Relaxed structures from a DFT study of a Ge dangling bond (backed by two Ge and one O) near the interface of Al2O3 on Ge(001)

They can include metastable forms and reference structures, such as a clean host or a free molecule. Learned potentials proposed many of the starting structures, and made any amorphous part.

A reaction's end (Al52Ge96H5O90, charge +1), relaxed in r2SCAN:
243
Lattice="11.3521 0 0 0 11.3521 0 0.9681 0.4424 29.8057" pbc="T T T"
O 8.522 8.766 0.078
Ge 2.056 1.955 0.536
Ge 4.361 4.22 0.519
Ge 5.045 10.633 0.505
Ge 7.499 1.444 0.693
Ge 10.631 4.897 0.704
Ge 1.13 6.554 0.786
Ge 7.506 7.462 0.871
Ge 9.889 9.728 0.871
Ge 3.35 0.353 1.941
Ge 0.303 3.049 1.919
Ge 5.996 2.955 1.923
Ge 3.075 5.739 2.016
Ge 0.265 8.486 2.046
Ge 5.878 8.823 2.046
Ge 8.896 5.855 2.107
Ge 8.797 0.088 2.192
Ge 1.765 10.127 3.235
Ge 10.3 1.575 3.401
Ge 7.363 4.429 3.375
Ge 4.487 7.266 3.37
Ge 4.662 1.625 3.523
Ge 1.752 4.303 3.494
Ge 10.227 7.247 3.619
Ge 7.382 10.04 3.578
Ge 0.378 0.151 4.788
Ge 8.814 2.99 4.795
Ge 5.961 5.865 4.799
Ge 3.094 8.698 4.784
Ge 5.998 0.151 4.933
Ge 3.179 2.962 4.927
Ge 0.328 5.762 4.892
Ge 8.807 8.656 4.984
Ge 1.75 1.531 6.301
Ge 7.434 1.583 6.293
Ge 4.577 4.444 6.273
Ge 10.226 4.375 6.27
Ge 7.368 7.216 6.316
Ge 1.713 7.257 6.258
Ge 4.532 10.068 6.258
Ge 10.274 10.123 6.268
Ge 3.154 0.115 7.709
Ge 8.855 0.169 7.704
Ge 0.293 2.964 7.681
Ge 5.989 3.005 7.685
Ge 3.146 5.848 7.68
Ge 8.818 5.795 7.691
Ge 0.29 8.66 7.684
Ge 5.952 8.667 7.689
Ge 4.574 1.56 9.11
Ge 10.252 1.575 9.135
Ge 1.716 4.407 9.092
Ge 7.419 4.388 9.112
Ge 10.218 7.233 9.119
Ge 4.549 7.255 9.106
Ge 1.714 10.064 9.095
Ge 7.397 10.086 9.098
Ge 6.017 0.172 10.545
Ge 3.099 2.945 10.513
Ge 8.814 2.972 10.542
Ge 5.996 5.834 10.469
Ge 11.658 5.82 10.541
Ge 3.109 8.651 10.504
Ge 8.79 8.655 10.534
Ge 11.682 11.498 10.505
Ge 4.567 4.402 11.819
Ge 4.518 10.089 11.873
Ge 10.233 10.122 11.885
Ge 1.693 1.529 12.006
Ge 7.443 1.569 12.019
Ge 10.259 4.355 11.951
Ge 7.354 7.222 11.957
Ge 1.704 7.278 11.972
Ge 5.935 3.047 13.305
Ge 3.178 5.783 13.251
Ge 8.831 5.786 13.322
Ge 5.872 8.677 13.303
Ge 11.625 8.771 13.348
Ge 3.144 11.438 13.391
Ge 8.954 11.519 13.417
Ge 11.556 2.869 13.455
Ge 1.805 4.318 14.632
Ge 7.358 10.095 14.602
Ge 4.653 1.497 14.723
Ge 4.47 7.217 14.748
Ge 10.195 7.311 14.682
Ge 7.449 4.332 14.768
Ge 1.638 10.16 14.911
Ge 10.123 1.636 15.148
Ge 11.763 5.882 15.823
Ge 6.451 0.497 15.978
Ge 6.255 6.064 15.977
Ge 8.558 8.578 16.025
Ge 3.105 2.794 16.093
Ge 2.767 8.363 16.146
Ge 7.921 2.484 16.366
Ge 0.561 0.442 16.558
O 7.463 7.24 16.668
O 1.488 7.061 16.822
H 11.037 5.188 16.989
O 1.763 1.91 17.076
O 6.36 3.139 17.368
O 9.098 9.5 17.379
H 5.947 11.531 17.374
O 3.568 9.131 17.46
O 3.569 3.554 17.637
O 5.765 5.851 17.706
O 8.689 2.328 18.049
O 11.702 10.999 18.076
O 6.467 9.154 18.185
Al 5.232 4.228 18.382
Al 6.591 7.346 18.529
Al 1.828 3.143 18.556
Al 0.979 6.759 18.581
Al 4.774 9.177 18.675
O 1.667 5.085 18.806
Al 7.03 2.413 18.969
O 11.397 3.055 18.966
Al 8.331 9.37 18.98
O 5.752 1.287 19.225
O 1.258 8.324 19.193
O 10.737 6.209 19.327
O 8.123 7.575 19.387
Al 11.68 9.776 19.37
Al 9.853 2.219 19.516
O 5.048 7.675 19.561
O 6.598 3.957 19.724
O 4.349 4.773 19.817
O 10.045 9.165 19.835
O 4.439 10.392 19.915
Al 11.187 4.576 20.019
O 7.683 10.652 20.042
O 2.474 3.003 20.213
Al 6 11.294 20.212
O 8.089 1.881 20.335
Al 2.691 4.918 20.325
Al 9.768 7.434 20.319
O 10.245 0.691 20.535
O 9.754 3.734 20.668
O 1.338 10.693 20.688
Al 5.603 4.42 21.121
O 2.939 6.566 21.08
Al 3.075 10.47 21.069
Al 4.508 7.486 21.243
O 1.041 4.958 21.282
Al 8.538 11.66 21.327
Al 11.594 0.432 21.636
Al 8.39 3.116 21.588
O 5.632 6.116 21.697
O 11.151 7.379 21.725
O 8.756 6.967 21.812
Al 2.7 2.379 21.856
Al 1.379 6.608 21.921
O 3.422 0.644 22.013
O 4.554 3.287 22.049
O 3.496 8.984 21.986
O 6.229 11.504 21.995
O 6.218 8.504 22.114
O 0.94 1.884 22.315
O 7.252 4.204 22.341
Al 7.053 6.971 22.271
O 8.797 1.663 22.561
O 8.474 10.334 22.665
Al 10.016 7.092 23.048
Al 4.876 0.596 23.061
Al 6.733 9.878 23.088
O 11.228 10.879 23.141
O 2.555 3.242 23.483
O 1.702 6.696 23.589
Al 3.832 9.06 23.734
Al 4.276 3.455 23.79
O 5.084 10.375 23.884
Al 0.875 2.682 24.031
O 7.373 6.435 23.951
Al 9.718 10.238 23.963
Al 7.101 4.572 24.093
O 10.358 5.773 24.23
O 9.952 8.438 24.19
O 4.809 1.83 24.31
Al 8.845 1.817 24.27
O 10.271 2.877 24.434
O 4.414 7.608 24.402
O 5.292 4.761 24.512
Al 1.011 10.901 24.528
O 7.356 2.743 24.583
O 2.553 10.007 24.609
Al 12.107 5.905 24.712
O 7.119 9.128 24.834
O 1.294 1.218 25.037
O 8.991 11.555 25.003
O 0.858 4.222 25.176
Al 7.655 7.486 25.343
Al 9.917 4.385 25.392
Al 4.899 6.325 25.403
O 11.203 10.051 25.579
O 8.136 4.701 25.683
Al 10.708 8.241 25.943
Al 5.144 1.48 26.05
O 11.998 6.948 26.144
O 6.539 11.73 26.203
Al 7.284 3.224 26.33
Al 6.378 9.974 26.254
Al 3.198 10.146 26.318
O 3.704 0.561 26.436
O 9.025 7.635 26.433
O 6.343 6.884 26.451
O 2.763 3.076 26.647
Al 2.103 1.427 26.724
O 3.789 5.873 26.711
Al 8.363 11.672 26.745
O 5.623 2.995 26.826
O 2.674 8.504 26.942
O 8.475 2.137 26.958
Al 0.907 3.822 26.951
O 10.442 4.038 27.049
O 4.83 9.562 26.957
Al 2.147 6.789 27.242
O 1.685 10.965 27.219
O 7.863 9.947 27.345
Al 11.255 10.568 27.425
O 11.932 2.148 27.485
Al 3.494 4.318 27.595
O 9.963 11.726 27.578
O 10.708 8.9 27.66
Al 10.13 2.263 27.766
O 1.788 5.067 27.852
Al 8.978 8.682 27.955
Al 6.5 6.757 28.207
Al 3.807 8.631 28.343
O 6.13 5.228 28.878
O 2.738 7.226 28.947
O 7.99 7.472 28.925
O 2.628 1.345 29.007
O 5.356 7.905 29.007
H 5.542 10.544 28.971
Al 2.135 11.037 28.987
H 10.99 5.06 29.149
H 5.862 8.666 29.33
O 11.771 10.797 29.294
O 9.634 2.602 29.44
O 3.952 3.76 29.378
O 3.284 9.883 29.433
O 7.336 0.758 29.676

A reaction's end (Al52Ge96H5O90, charge +1), relaxed in r2SCAN:
243
Lattice="11.3521 0 0 0 11.3521 0 0.9681 0.4424 29.8057" pbc="T T T"
O 8.486 8.764 0.178
Ge 5.006 10.601 0.396
Ge 2.081 1.954 0.527
Ge 4.401 4.238 0.486
Ge 7.48 1.434 0.676
Ge 10.683 4.836 0.716
Ge 7.777 7.201 0.668
Ge 1.112 6.551 0.806
Ge 9.896 9.721 0.908
H 6.348 7.609 1.366
Ge 3.359 0.326 1.907
Ge 5.971 2.931 1.911
Ge 0.345 3.015 1.944
Ge 3.091 5.747 1.974
Ge 0.269 8.479 2.074
Ge 5.693 8.949 2.143
Ge 8.788 0.094 2.185
Ge 8.988 5.728 2.205
Ge 1.76 10.132 3.242
Ge 10.29 1.569 3.406
Ge 7.313 4.392 3.39
Ge 4.415 7.253 3.419
Ge 4.651 1.596 3.514
Ge 1.783 4.311 3.488
Ge 7.391 10.023 3.571
Ge 10.241 7.254 3.653
Ge 0.364 0.147 4.796
Ge 8.803 2.982 4.807
Ge 5.942 5.866 4.812
Ge 3.052 8.707 4.826
Ge 5.989 0.134 4.932
Ge 3.178 2.944 4.924
Ge 0.338 5.743 4.903
Ge 8.791 8.639 5.004
Ge 1.741 1.526 6.305
Ge 7.427 1.567 6.299
Ge 4.568 4.427 6.279
Ge 10.221 4.366 6.277
Ge 1.693 7.244 6.289
Ge 7.353 7.204 6.333
Ge 4.525 10.062 6.273
Ge 10.265 10.113 6.275
Ge 8.848 0.158 7.713
Ge 0.286 2.955 7.689
Ge 5.984 2.994 7.691
Ge 3.141 5.833 7.691
Ge 8.814 5.786 7.7
Ge 0.272 8.652 7.703
Ge 5.941 8.66 7.703
Ge 3.146 11.465 7.718
Ge 4.566 1.555 9.119
Ge 10.246 1.566 9.141
Ge 1.706 4.398 9.102
Ge 7.415 4.377 9.118
Ge 4.542 7.244 9.116
Ge 10.205 7.225 9.135
Ge 1.708 10.058 9.101
Ge 7.389 10.078 9.108
Ge 3.093 2.94 10.522
Ge 8.81 2.964 10.549
Ge 5.993 5.825 10.476
Ge 11.651 5.814 10.55
Ge 3.102 8.643 10.51
Ge 8.78 8.649 10.545
Ge 11.677 11.492 10.512
Ge 6.01 0.167 10.552
Ge 4.561 4.396 11.825
Ge 4.511 10.082 11.877
Ge 10.227 10.116 11.892
Ge 1.688 1.523 12.012
Ge 7.438 1.564 12.025
Ge 10.254 4.349 11.958
Ge 7.347 7.215 11.966
Ge 1.698 7.273 11.978
Ge 5.931 3.043 13.31
Ge 3.174 5.78 13.255
Ge 8.828 5.782 13.327
Ge 5.865 8.672 13.308
Ge 11.62 8.767 13.353
Ge 3.14 11.432 13.396
Ge 8.95 11.516 13.422
Ge 11.553 2.865 13.46
Ge 1.802 4.314 14.635
Ge 7.353 10.091 14.605
Ge 4.651 1.491 14.726
Ge 10.192 7.306 14.686
Ge 7.446 4.329 14.771
Ge 4.466 7.213 14.753
Ge 1.633 10.158 14.915
Ge 10.121 1.633 15.151
Ge 11.762 5.878 15.827
Ge 6.449 0.493 15.983
Ge 6.254 6.063 15.979
Ge 8.556 8.576 16.026
Ge 3.105 2.791 16.093
Ge 2.765 8.363 16.148
Ge 7.918 2.482 16.366
Ge 0.561 0.444 16.561
O 7.462 7.239 16.666
O 1.489 7.059 16.819
H 11.036 5.185 16.992
O 1.764 1.909 17.075
O 6.362 3.136 17.362
O 9.096 9.504 17.375
H 5.946 11.535 17.381
O 3.572 9.139 17.453
O 3.572 3.552 17.634
O 5.765 5.85 17.706
O 8.693 2.33 18.044
O 11.699 11.004 18.077
O 6.466 9.156 18.182
Al 5.235 4.226 18.381
Al 6.587 7.349 18.533
Al 1.831 3.146 18.558
Al 0.985 6.761 18.583
Al 4.772 9.18 18.675
O 1.674 5.088 18.802
Al 7.035 2.412 18.966
O 11.401 3.059 18.962
Al 8.333 9.372 18.978
O 5.757 1.283 19.215
O 1.263 8.331 19.181
O 10.741 6.209 19.317
O 8.124 7.576 19.384
Al 11.684 9.781 19.373
Al 9.859 2.222 19.515
O 5.044 7.678 19.558
O 6.598 3.955 19.715
O 4.352 4.771 19.813
O 10.048 9.167 19.828
O 4.439 10.394 19.916
Al 11.191 4.58 20.018
O 7.686 10.658 20.035
O 2.477 3.004 20.212
Al 6.001 11.295 20.21
O 8.095 1.884 20.33
Al 2.697 4.921 20.323
Al 9.776 7.435 20.312
O 10.253 0.695 20.535
O 9.757 3.738 20.664
O 1.341 10.697 20.688
Al 5.608 4.42 21.119
O 2.947 6.57 21.075
Al 3.078 10.473 21.076
Al 4.515 7.495 21.248
O 1.049 4.961 21.277
Al 8.544 11.666 21.321
Al 11.603 0.442 21.64
Al 8.394 3.119 21.585
O 5.641 6.12 21.68
O 11.165 7.378 21.703
O 8.77 6.975 21.806
Al 2.703 2.388 21.859
Al 1.39 6.61 21.918
O 3.423 0.648 22.015
O 4.55 3.294 22.048
O 3.497 8.989 21.996
O 6.229 11.508 21.99
O 6.223 8.507 22.09
O 0.944 1.897 22.315
O 7.245 4.2 22.327
Al 7.062 6.975 22.252
O 8.805 1.669 22.556
O 8.48 10.34 22.65
Al 10.038 7.104 23.038
Al 4.877 0.597 23.063
Al 6.735 9.877 23.073
O 11.247 10.894 23.149
O 2.555 3.253 23.486
O 1.709 6.706 23.584
Al 4.276 3.461 23.792
Al 3.83 9.062 23.751
O 7.369 6.428 23.924
Al 9.728 10.251 23.94
O 5.09 10.375 23.88
Al 0.878 2.693 24.037
Al 7.097 4.575 24.082
O 10.018 8.468 24.148
O 10.373 5.791 24.228
O 4.802 1.833 24.31
Al 8.85 1.832 24.265
O 10.276 2.894 24.428
O 4.422 7.602 24.393
O 5.289 4.765 24.513
Al 1.024 10.908 24.547
O 7.356 2.751 24.572
O 2.563 10.01 24.636
Al 12.122 5.92 24.719
O 7.124 9.122 24.802
O 1.296 1.229 25.045
O 9.01 11.566 24.988
O 0.861 4.236 25.184
Al 7.614 7.466 25.323
Al 9.921 4.403 25.388
Al 4.89 6.328 25.419
O 11.218 10.06 25.6
O 8.14 4.71 25.664
Al 10.729 8.259 25.909
Al 5.143 1.484 26.05
O 12.018 6.977 26.144
O 6.552 0.396 26.169
Al 6.38 9.99 26.212
Al 7.284 3.24 26.323
O 9.035 7.64 26.334
O 6.337 6.874 26.449
Al 3.22 10.141 26.357
O 3.701 0.575 26.457
Al 2.096 1.43 26.737
O 2.748 3.083 26.66
O 3.772 5.868 26.717
Al 8.37 11.685 26.721
O 5.628 2.996 26.823
O 8.483 2.148 26.937
O 4.863 9.604 26.949
Al 0.901 3.834 26.958
O 2.744 8.506 26.977
O 10.437 4.054 27.05
O 1.677 10.967 27.236
Al 2.153 6.823 27.267
O 7.867 9.963 27.293
Al 11.243 10.563 27.441
O 11.921 2.159 27.489
Al 3.47 4.33 27.6
O 9.958 11.732 27.583
O 10.662 8.897 27.662
Al 10.125 2.272 27.761
Al 8.93 8.663 27.82
O 1.775 5.079 27.873
Al 6.403 6.807 28.247
Al 3.911 8.618 28.418
O 8.079 7.403 28.818
O 6.267 5.193 28.896
H 5.589 10.468 28.867
O 2.595 1.352 29.018
O 2.613 7.295 28.975
O 5.309 7.822 29.049
Al 2.132 11.027 28.995
H 10.959 5.03 29.194
O 11.764 10.761 29.311
O 9.619 2.604 29.438
O 3.965 3.772 29.371
O 3.308 9.914 29.455
O 7.323 0.748 29.66

A reaction's end (Al52Ge96H5O90, charge +1), relaxed in r2SCAN:
243
Lattice="11.3521 0 0 0 11.3521 0 0.9681 0.4424 29.8057" pbc="T T T"
O 8.463 8.773 0.055
Ge 4.965 10.626 0.448
Ge 4.315 4.27 0.544
Ge 2.031 1.981 0.564
Ge 7.443 1.441 0.682
Ge 10.464 4.806 0.801
Ge 7.395 7.482 0.807
Ge 9.81 9.722 0.884
Ge 0.914 6.453 0.975
Ge 3.306 0.347 1.944
Ge 5.937 2.961 1.921
Ge 0.235 3.001 1.964
Ge 5.77 8.822 1.988
Ge 2.983 5.721 2.063
Ge 8.748 5.875 2.118
Ge 0.154 8.484 2.118
Ge 8.71 0.075 2.205
Ge 1.699 10.129 3.253
Ge 10.222 1.538 3.431
Ge 7.274 4.422 3.401
Ge 4.41 7.273 3.37
Ge 4.601 1.627 3.527
Ge 1.672 4.275 3.538
Ge 7.274 10.015 3.56
Ge 10.104 7.236 3.654
Ge 0.311 0.133 4.816
Ge 8.75 2.988 4.807
Ge 5.878 5.865 4.813
Ge 3.031 8.701 4.797
Ge 5.933 0.148 4.934
Ge 0.243 5.759 4.907
Ge 3.119 2.945 4.953
Ge 8.701 8.658 5.003
Ge 1.687 1.518 6.322
Ge 7.374 1.575 6.299
Ge 4.51 4.44 6.29
Ge 10.161 4.365 6.289
Ge 7.288 7.208 6.337
Ge 1.648 7.253 6.262
Ge 4.473 10.069 6.269
Ge 10.2 10.106 6.28
Ge 8.799 0.167 7.714
Ge 5.936 3.002 7.693
Ge 11.591 2.961 7.696
Ge 3.083 5.847 7.691
Ge 8.758 5.793 7.703
Ge 5.888 8.669 7.706
Ge 11.583 8.653 7.694
Ge 3.099 11.461 7.726
Ge 4.526 1.556 9.119
Ge 10.204 1.568 9.144
Ge 1.665 4.403 9.104
Ge 7.369 4.381 9.123
Ge 10.169 7.225 9.129
Ge 4.493 7.252 9.117
Ge 1.662 10.056 9.105
Ge 7.348 10.082 9.107
Ge 3.059 2.946 10.52
Ge 8.775 2.97 10.549
Ge 5.952 5.836 10.476
Ge 3.064 8.65 10.515
Ge 8.751 8.655 10.54
Ge 11.641 11.497 10.514
Ge 5.977 0.172 10.553
Ge 11.617 5.82 10.552
Ge 4.531 4.4 11.825
Ge 4.483 10.085 11.879
Ge 10.2 10.116 11.893
Ge 1.661 1.528 12.012
Ge 7.412 1.567 12.025
Ge 10.225 4.351 11.957
Ge 7.321 7.221 11.96
Ge 1.671 7.275 11.983
Ge 5.914 3.053 13.305
Ge 3.152 5.784 13.259
Ge 8.805 5.789 13.322
Ge 5.847 8.678 13.307
Ge 11.602 8.773 13.357
Ge 3.122 11.443 13.395
Ge 8.925 11.514 13.422
Ge 11.534 2.875 13.462
Ge 1.786 4.319 14.644
Ge 7.334 10.092 14.613
Ge 4.645 1.498 14.719
Ge 10.179 7.304 14.681
Ge 7.437 4.329 14.767
Ge 4.463 7.208 14.752
Ge 1.631 10.159 14.916
Ge 10.122 1.62 15.145
Ge 11.753 5.887 15.836
Ge 6.444 0.507 15.982
Ge 6.254 6.062 15.984
Ge 8.555 8.577 16.02
Ge 3.109 2.798 16.09
Ge 2.777 8.37 16.145
Ge 7.95 2.478 16.348
Ge 0.576 0.446 16.562
O 7.464 7.24 16.675
O 1.491 7.071 16.82
H 11.035 5.204 17.012
O 1.784 1.906 17.08
O 6.388 3.144 17.365
O 9.124 9.494 17.367
H 5.925 11.541 17.372
O 3.599 9.136 17.45
O 3.589 3.551 17.637
O 5.777 5.851 17.714
O 8.73 2.347 18.031
O 11.724 11.011 18.084
O 6.498 9.162 18.193
Al 5.263 4.223 18.384
Al 6.619 7.35 18.531
Al 1.875 3.147 18.562
Al 1.019 6.774 18.584
Al 4.8 9.178 18.67
O 1.709 5.101 18.815
Al 7.077 2.428 18.956
O 11.445 3.074 18.957
Al 8.368 9.372 18.971
O 5.793 1.311 19.231
O 1.309 8.338 19.195
O 10.779 6.225 19.325
O 8.156 7.58 19.393
Al 11.725 9.787 19.375
Al 9.905 2.241 19.497
O 5.072 7.677 19.557
O 6.646 3.966 19.72
O 4.386 4.757 19.828
O 10.087 9.174 19.826
O 4.479 10.401 19.91
Al 11.24 4.595 20.014
O 7.734 10.674 20.018
O 2.511 3.007 20.225
Al 6.047 11.302 20.187
O 8.15 1.893 20.312
Al 2.731 4.932 20.332
Al 9.814 7.446 20.317
O 10.315 0.714 20.528
O 9.801 3.755 20.653
O 1.392 10.703 20.692
Al 5.649 4.414 21.122
O 2.994 6.58 21.089
Al 3.129 10.479 21.081
Al 8.616 0.333 21.287
O 1.087 4.975 21.285
Al 4.566 7.5 21.253
Al 11.657 0.446 21.643
Al 8.436 3.134 21.565
O 5.678 6.112 21.689
O 11.212 7.397 21.713
O 8.822 6.982 21.819
Al 2.756 2.385 21.866
Al 1.434 6.622 21.926
O 3.479 0.643 22.036
O 6.27 8.495 22.049
O 3.562 9.013 22.02
O 6.279 11.497 21.974
O 4.617 3.266 22.062
Al 7.11 6.96 22.247
O 1.002 1.89 22.337
O 7.294 4.21 22.322
O 8.85 1.686 22.54
O 8.566 10.353 22.6
Al 10.094 7.112 23.049
Al 6.823 9.878 22.975
Al 4.947 0.602 23.069
O 11.309 10.892 23.156
O 2.607 3.261 23.488
O 1.746 6.714 23.593
Al 4.324 3.452 23.801
Al 3.913 9.081 23.77
O 7.416 6.42 23.923
Al 9.777 10.25 23.93
O 5.209 10.378 23.896
Al 0.941 2.69 24.054
Al 7.142 4.579 24.075
Al 8.899 1.845 24.247
O 10.068 8.468 24.174
O 4.826 1.819 24.338
O 10.422 5.804 24.256
O 10.329 2.896 24.437
O 4.455 7.591 24.38
O 5.332 4.76 24.519
O 7.401 2.763 24.56
Al 1.082 10.911 24.557
Al 0.822 5.93 24.738
O 7.292 9.098 24.675
O 2.629 9.997 24.687
O 9.05 11.573 24.968
O 1.373 1.225 25.074
O 0.921 4.24 25.192
Al 7.697 7.445 25.328
Al 9.961 4.405 25.395
Al 4.925 6.324 25.408
O 11.276 10.072 25.611
O 8.18 4.719 25.664
Al 10.756 8.268 25.942
Al 6.576 10.079 25.964
O 6.623 0.464 26.126
Al 5.171 1.502 26.08
O 12.098 7.012 26.157
Al 7.323 3.247 26.311
O 6.364 6.904 26.42
O 9.076 7.629 26.396
Al 3.242 10.137 26.402
O 3.772 0.537 26.543
O 5.015 9.581 26.573
O 2.826 3.064 26.661
O 3.801 5.889 26.723
Al 8.436 11.723 26.72
Al 2.153 1.427 26.794
O 5.67 3.019 26.837
O 8.531 2.178 26.933
Al 0.947 3.83 26.959
O 10.486 4.063 27.054
O 2.832 8.551 27.17
O 7.934 9.983 27.198
Al 2.181 6.793 27.299
H 5.117 8.875 27.264
O 1.716 10.962 27.291
Al 11.268 10.577 27.443
O 11.967 2.169 27.509
O 10.006 0.415 27.568
Al 3.532 4.322 27.609
O 10.705 8.915 27.665
Al 10.162 2.296 27.783
O 1.828 5.057 27.863
Al 8.96 8.686 27.907
Al 6.33 6.903 28.219
O 5.176 8.065 28.732
Al 3.536 8.527 28.824
O 6.042 5.345 28.917
O 7.914 7.521 28.867
H 5.436 10.6 28.906
O 2.619 1.37 29.022
O 2.409 7.208 29.1
Al 2.065 11.086 29.075
H 10.992 5.055 29.168
O 11.706 10.828 29.329
O 9.604 2.599 29.448
O 3.941 3.765 29.4
O 7.282 0.758 29.658
O 3.134 9.935 29.708
